Relaxed structures: Cmmm Nb5B6(010) on P4/ncc Sr3SiO5(101)

8 cells of Nb5B6(010) on 1 of Sr3SiO5(101), with [001] along [010]; the film is strained by +4.6% and +1.6% in the plane and −1.3% along its normal. The learned potential PET-MAD placed the film on the substrate, for up to three pairs of terminations. DFT then relaxed up to 6 Å on each side of the interface, with the rest of the substrate held and the rest of the film rigid, and the same atoms of each slab alone.

The interface (B96Nb80O70Si14Sr42), relaxed in r2SCAN+rVV10:
302
Lattice="6.9025 0 0 0 12.8065 0 0 0 56" pbc="T T F"
O 3.534 3.871 7.084
O 4.79 8.494 7.325
O 1.488 1.2 7.456
Sr 1.462 4.569 7.61
O 2.409 6.963 7.915
Sr 4.686 11.008 7.957
O 5.939 0.323 8.076
Sr 3.76 1.854 8.154
Si 3.482 8.158 8.247
Si 0.165 1.524 8.319
O 6.424 3.02 8.301
Sr 4.738 5.146 8.491
Sr 0.108 8.036 8.515
O 2.616 9.567 8.454
Sr 1.379 11.719 8.724
O 6.867 5.875 9.557
O 3.454 12.253 9.561
O 4.155 7.676 9.68
O 2.54 3.96 9.809
O 0.629 1.247 9.89
O 5.985 10.261 9.876
Sr 2.205 6.45 10.742
Sr 5.593 0.062 10.795
O 4.439 2.294 10.874
O 0.827 8.516 10.88
Sr 0.039 3.459 11.009
Si 3.406 3.544 11.127
Sr 3.406 9.89 11.108
Si 0.044 9.915 11.172
O 1.066 11.172 11.257
O 4.243 4.891 11.529
Sr 5.581 6.952 11.534
Sr 2.171 0.564 11.587
O 2.375 3.058 12.299
O 3.451 7.875 12.454
O 6.178 9.651 12.595
O 4.176 12.027 12.617
O 0 0.997 12.758
O 1.076 5.813 12.913
Sr 4.731 1.924 13.684
O 6.178 3.948 13.689
Sr 1.28 8.327 13.684
Sr 3.451 5.429 14.019
O 2.375 10.541 13.985
Si 0 5.366 14.059
O 5.826 6.595 14.134
Sr 0 11.706 14.1
Si 3.451 11.769 14.059
O 2.726 0.381 14.43
Sr 1.28 2.405 14.435
Sr 4.731 8.808 14.435
O 4.527 11.322 15.206
O 3.451 3.332 15.361
O 0.725 5.108 15.502
O 2.726 7.484 15.524
O 0 9.26 15.665
O 5.826 1.27 15.82
Sr 5.623 3.784 16.591
Sr 2.172 10.187 16.591
O 0.725 12.211 16.596
Sr 3.451 0.886 16.926
O 4.527 5.997 16.892
Si 0 0.823 16.966
O 1.076 2.051 17.041
Sr 0 7.163 17.007
Si 3.451 7.226 16.966
Sr 2.172 4.265 17.342
O 4.176 8.644 17.337
Sr 5.623 10.668 17.342
O 2.375 6.779 18.113
O 3.451 11.595 18.268
O 6.178 0.565 18.409
O 4.176 2.941 18.431
O 0 4.717 18.572
O 1.076 9.534 18.727
Sr 4.731 5.644 19.498
O 6.178 7.668 19.503
Sr 1.28 12.048 19.498
O 2.375 1.454 19.799
Sr 3.451 9.15 19.833
Sr 0 2.62 19.914
Si 3.451 2.683 19.873
Si 0 9.086 19.873
O 5.826 10.315 19.948
O 2.726 4.101 20.244
Sr 1.28 6.125 20.249
Sr 4.731 12.528 20.249
O 4.527 2.236 21.02
O 3.451 7.052 21.175
O 0.725 8.828 21.316
O 2.726 11.204 21.338
O 6.895 0.195 21.383
O 6.026 5.097 21.517
O 0.814 3.128 22.332
Sr 2.107 1.019 22.446
Sr 5.583 7.49 22.46
Sr 3.474 4.497 22.73
O 4.439 9.618 22.696
Si 6.886 4.469 22.76
Si 3.465 10.914 22.775
Sr 6.858 10.904 22.786
Sr 5.668 1.553 23.089
Sr 2.205 8.021 23.136
O 4.342 12.253 23.128
O 1.028 5.653 23.234
O 5.845 3.971 23.898
O 2.39 10.592 23.953
O 3.298 2.28 24.198
O 3.957 6.532 24.18
O 0.552 0.275 24.28
O 6.837 8.675 24.315
Sr 1.195 3.046 25.542
Sr 3.825 0.058 25.625
Sr 0.368 6.568 25.634
Sr 4.758 9.402 25.558
Si 3.652 6.606 25.787
Si 0.203 0.07 25.86
Sr 4.559 3.373 25.944
O 2.587 7.853 26.009
Sr 1.19 9.907 26.013
O 6.159 11.539 26.058
O 6.189 1.406 26.204
O 2.893 5.198 26.219
O 5.047 7.136 26.453
O 6.528 4.57 26.592
O 1.667 12.695 26.609
Nb 2.488 4.83 28.429
Nb 5.978 4.803 28.42
Nb 5.848 11.217 28.399
Nb 2.341 1.472 28.468
Nb 5.901 1.551 28.494
Nb 5.806 7.911 28.481
Nb 2.438 7.961 28.476
Nb 2.391 11.364 28.469
B 4.166 3.204 29.111
B 0.686 9.612 29.064
B 4.142 9.585 29.115
B 4.157 0.003 29.177
B 0.729 3.179 29.17
B 0.725 6.397 29.176
B 4.136 6.354 29.22
B 0.612 12.799 29.264
B 4.128 1.596 30.128
B 0.686 8.005 30.127
B 4.137 11.188 30.125
B 0.679 1.588 30.212
B 0.724 4.787 30.159
B 4.154 4.783 30.188
B 4.125 7.992 30.178
B 0.653 11.191 30.159
Nb 2.443 3.197 30.888
Nb 5.872 3.183 30.893
Nb 2.402 6.393 30.907
Nb 5.892 6.406 30.912
Nb 2.412 9.593 30.863
Nb 5.863 9.599 30.868
Nb 2.437 12.795 30.916
Nb 5.818 12.79 30.915
Nb 0.689 1.588 32.746
Nb 4.136 1.593 32.739
Nb 0.691 4.789 32.745
Nb 4.137 4.791 32.747
Nb 0.687 7.998 32.733
Nb 4.143 7.991 32.739
Nb 0.688 11.193 32.741
Nb 4.134 11.189 32.739
B 2.413 3.19 33.428
B 5.864 3.19 33.428
B 2.413 6.391 33.428
B 5.864 6.391 33.428
B 2.413 9.593 33.428
B 5.864 9.593 33.428
B 2.413 12.795 33.428
B 5.864 12.795 33.428
B 2.414 1.59 34.387
B 5.865 1.59 34.387
B 2.414 4.792 34.387
B 5.865 4.792 34.387
B 2.414 7.993 34.387
B 5.865 7.993 34.387
B 2.414 11.195 34.387
B 5.865 11.195 34.387
Nb 0.689 3.192 35.278
Nb 4.14 3.192 35.278
Nb 0.689 6.393 35.278
Nb 4.14 6.393 35.278
Nb 0.689 9.595 35.278
Nb 4.14 9.595 35.278
Nb 0.689 12.797 35.278
Nb 4.14 12.797 35.278
B 2.413 1.59 36.169
B 5.864 1.59 36.169
B 2.413 4.792 36.169
B 5.864 4.792 36.169
B 2.413 7.993 36.169
B 5.864 7.993 36.169
B 2.413 11.195 36.169
B 5.864 11.195 36.169
B 2.412 3.191 37.129
B 5.863 3.191 37.129
B 2.412 6.393 37.129
B 5.863 6.393 37.129
B 2.412 9.595 37.129
B 5.863 9.595 37.129
B 2.412 12.796 37.129
B 5.863 12.796 37.129
Nb 0.687 1.592 37.829
Nb 4.138 1.592 37.829
Nb 0.687 4.793 37.829
Nb 4.138 4.793 37.829
Nb 0.687 7.995 37.829
Nb 4.138 7.995 37.829
Nb 0.687 11.197 37.829
Nb 4.138 11.197 37.829
Nb 2.412 3.192 39.651
Nb 5.863 3.192 39.651
Nb 2.412 6.394 39.651
Nb 5.863 6.394 39.651
Nb 2.412 9.596 39.651
Nb 5.863 9.596 39.651
Nb 2.412 12.797 39.651
Nb 5.863 12.797 39.651
B 0.687 1.59 40.369
B 4.138 1.59 40.369
B 0.687 4.791 40.369
B 4.138 4.791 40.369
B 0.687 7.993 40.369
B 4.138 7.993 40.369
B 0.687 11.195 40.369
B 4.138 11.195 40.369
B 0.686 3.191 41.417
B 4.138 3.191 41.417
B 0.686 6.393 41.417
B 4.138 6.393 41.417
B 0.686 9.595 41.417
B 4.138 9.595 41.417
B 0.686 12.796 41.417
B 4.138 12.796 41.417
Nb 2.413 1.591 42.133
Nb 5.864 1.591 42.133
Nb 2.413 4.792 42.133
Nb 5.864 4.792 42.133
Nb 2.413 7.994 42.133
Nb 5.864 7.994 42.133
Nb 2.413 11.196 42.133
Nb 5.864 11.196 42.133
Nb 0.686 3.192 43.955
Nb 4.138 3.192 43.955
Nb 0.686 6.393 43.955
Nb 4.138 6.393 43.955
Nb 0.686 9.595 43.955
Nb 4.138 9.595 43.955
Nb 0.686 12.796 43.955
Nb 4.138 12.796 43.955
B 2.412 1.589 44.652
B 5.863 1.589 44.652
B 2.412 4.791 44.652
B 5.863 4.791 44.652
B 2.412 7.992 44.652
B 5.863 7.992 44.652
B 2.412 11.194 44.652
B 5.863 11.194 44.652
B 2.411 3.19 45.6
B 5.862 3.19 45.6
B 2.411 6.392 45.6
B 5.862 6.392 45.6
B 2.411 9.593 45.6
B 5.862 9.593 45.6
B 2.411 12.795 45.6
B 5.862 12.795 45.6
Nb 0.687 1.589 46.505
Nb 4.138 1.589 46.505
Nb 0.687 4.79 46.505
Nb 4.138 4.79 46.505
Nb 0.687 7.992 46.505
Nb 4.138 7.992 46.505
Nb 0.687 11.194 46.505
Nb 4.138 11.194 46.505
B 2.411 3.191 47.378
B 5.862 3.191 47.378
B 2.411 6.392 47.378
B 5.862 6.392 47.378
B 2.411 9.594 47.378
B 5.862 9.594 47.378
B 2.411 12.796 47.378
B 5.862 12.796 47.378
B 2.41 1.589 48.306
B 5.861 1.589 48.306
B 2.41 4.791 48.306
B 5.861 4.791 48.306
B 2.41 7.992 48.306
B 5.861 7.992 48.306
B 2.41 11.194 48.306
B 5.861 11.194 48.306
Nb 0.686 3.189 48.97
Nb 4.137 3.189 48.97
Nb 0.686 6.39 48.97
Nb 4.137 6.39 48.97
Nb 0.686 9.592 48.97
Nb 4.137 9.592 48.97
Nb 0.686 12.793 48.97
Nb 4.137 12.793 48.97
